Relaxed crystal structures

NaPd3Sb2 (P6mm), relaxed in r2SCAN:
{"group": "P6mm", "cell": {"a": 5.83, "c": 4.276}, "sites": [["Na", "1a", 0, 0, 0], ["Pd", "3c", 0.5, 0, 0.2302], ["Sb", "2b", "1/3", "2/3", 0.7301]]}

PdSb (P63/mmc), relaxed in r2SCAN:
{"group": "P6_3/mmc", "cell": {"a": 4.11, "c": 5.641}, "sites": [["Pd", "2a", 0, 0, 0], ["Sb", "2c", "1/3", "2/3", 0.25]]}

Na2PdSb (F-43m), relaxed in r2SCAN:
{"group": "F-43m", "cell": {"a": 6.837}, "sites": [["Sb", "4a", 0, 0, 0], ["Na", "4b", 0.5, 0.5, 0.5], ["Pd", "4c", 0.25, 0.25, 0.25], ["Na", "4d", 0.75, 0.75, 0.75]]}

Na5Sb2 (R-3m), relaxed in r2SCAN:
{"group": "R-3m", "cell": {"a": 5.279, "c": 25.344}, "sites": [["Na", "3a", 0, 0, 0], ["Na", "6c", 0, 0, 0.1315], ["Na", "6c", 0, 0, 0.3867], ["Sb", "6c", 0, 0, 0.2571]]}

Na5PdSb2 (R-3m), relaxed in r2SCAN:
{"group": "R-3m", "cell": {"a": 5.226, "c": 26.857}, "sites": [["Pd", "3a", 0, 0, 0], ["Na", "3b", 0, 0, 0.5], ["Sb", "6c", 0, 0, 0.0951], ["Na", "6c", 0, 0, 0.2179], ["Na", "6c", 0, 0, 0.368]]}

NaPd2Sb (Fm-3m), relaxed in r2SCAN:
{"group": "Fm-3m", "cell": {"a": 6.523}, "sites": [["Sb", "4a", 0, 0, 0], ["Na", "4b", 0.5, 0.5, 0.5], ["Pd", "8c", 0.25, 0.25, 0.25]]}

PdSb6 (R-3), no spin, relaxed in r2SCAN:
{"group": "R-3", "cell": {"a": 11.225, "c": 5.112}, "sites": [["Pd", "3a", 0, 0, 0], ["Sb", "18f", 0.2164, 0.0379, 0.3045]]}

PdSb6 (R-3), relaxed in r2SCAN:
{"group": "R-3", "cell": {"a": 11.225, "c": 5.112}, "sites": [["Pd", "3a", 0, 0, 0], ["Sb", "18f", 0.2164, 0.0379, 0.3045]]}

PdSb5 (P-3m1), no spin, relaxed in r2SCAN:
{"group": "P-3m1", "cell": {"a": 4.224, "c": 10.145}, "sites": [["Pd", "1a", 0, 0, 0], ["Sb", "2d", "1/3", "2/3", 0.1284], ["Sb", "2d", "1/3", "2/3", 0.6791], ["Sb", "1b", 0, 0, 0.5]]}

PdSb5 (P-3m1), relaxed in LDA:
{"group": "P-3m1", "cell": {"a": 4.152, "c": 10.021}, "sites": [["Pd", "1a", 0, 0, 0], ["Sb", "2d", "1/3", "2/3", 0.1269], ["Sb", "2d", "1/3", "2/3", 0.6798], ["Sb", "1b", 0, 0, 0.5]]}

Pd3Sb (Fm-3m), relaxed in r2SCAN:
{"group": "Fm-3m", "cell": {"a": 6.384}, "sites": [["Sb", "4a", 0, 0, 0], ["Pd", "4b", 0.5, 0.5, 0.5], ["Pd", "8c", 0.25, 0.25, 0.25]]}
